Relaxed surfaces of HgGa2S4 (I-4)

Miller indices refer to the conventional cell with roughly a = 5.5 Å, c = 10.2 Å. A slab's termination, or an adsorbate's site, needn't be the most stable one. Unless it was free, the lattice is the bulk crystal's, which may come from another functional.

A (211) slab (10 Ga, 5 Hg and 20 S atoms), relaxed in r2SCAN+rVV10 with the first 13 atoms held:
35
Lattice="6.3864 0 0 -0.6774 10.0238 0 0 0 25.946" pbc="T T F"
S 3.508 9.031 10.892
Ga 4.87 4.932 11.242
S 2.777 5.682 11.724
Hg 4.032 1.341 11.838
S 1.643 2.099 12.123
S 0.459 8.599 12.612
Ga 1.677 4.182 13.03
S 5.863 4.69 13.276
Ga 0.839 0.591 13.626
S 5.131 1.341 14.108
Hg 5.709 7.023 14.222
S 3.32 7.781 14.507
S 2.813 4.258 14.996
S 4.131 0.847 7.373
S 2.784 7.258 7.528
S 1.53 3.597 7.837
Hg 0.068 1.592 7.99
Ga 3.281 2.563 8.538
Ga 2.687 9.069 8.739
S 0.582 9.862 9.326
Hg 1.889 6 9.388
S 5.716 6.392 9.736
S 4.893 2.974 10.042
Ga 5.7 8.477 10.655
Ga 3.394 9.833 15.488
S 1.867 0.396 15.635
Ga 2.524 6.276 16.051
S 0.409 7.014 16.563
Hg 1.972 2.68 16.897
S 5.868 3.325 16.942
Ga 5.403 5.434 17.306
S 4.402 9.814 17.483
Ga 4.542 1.824 18.054
S 3.515 6.173 18.056
S 2.869 2.549 19.178
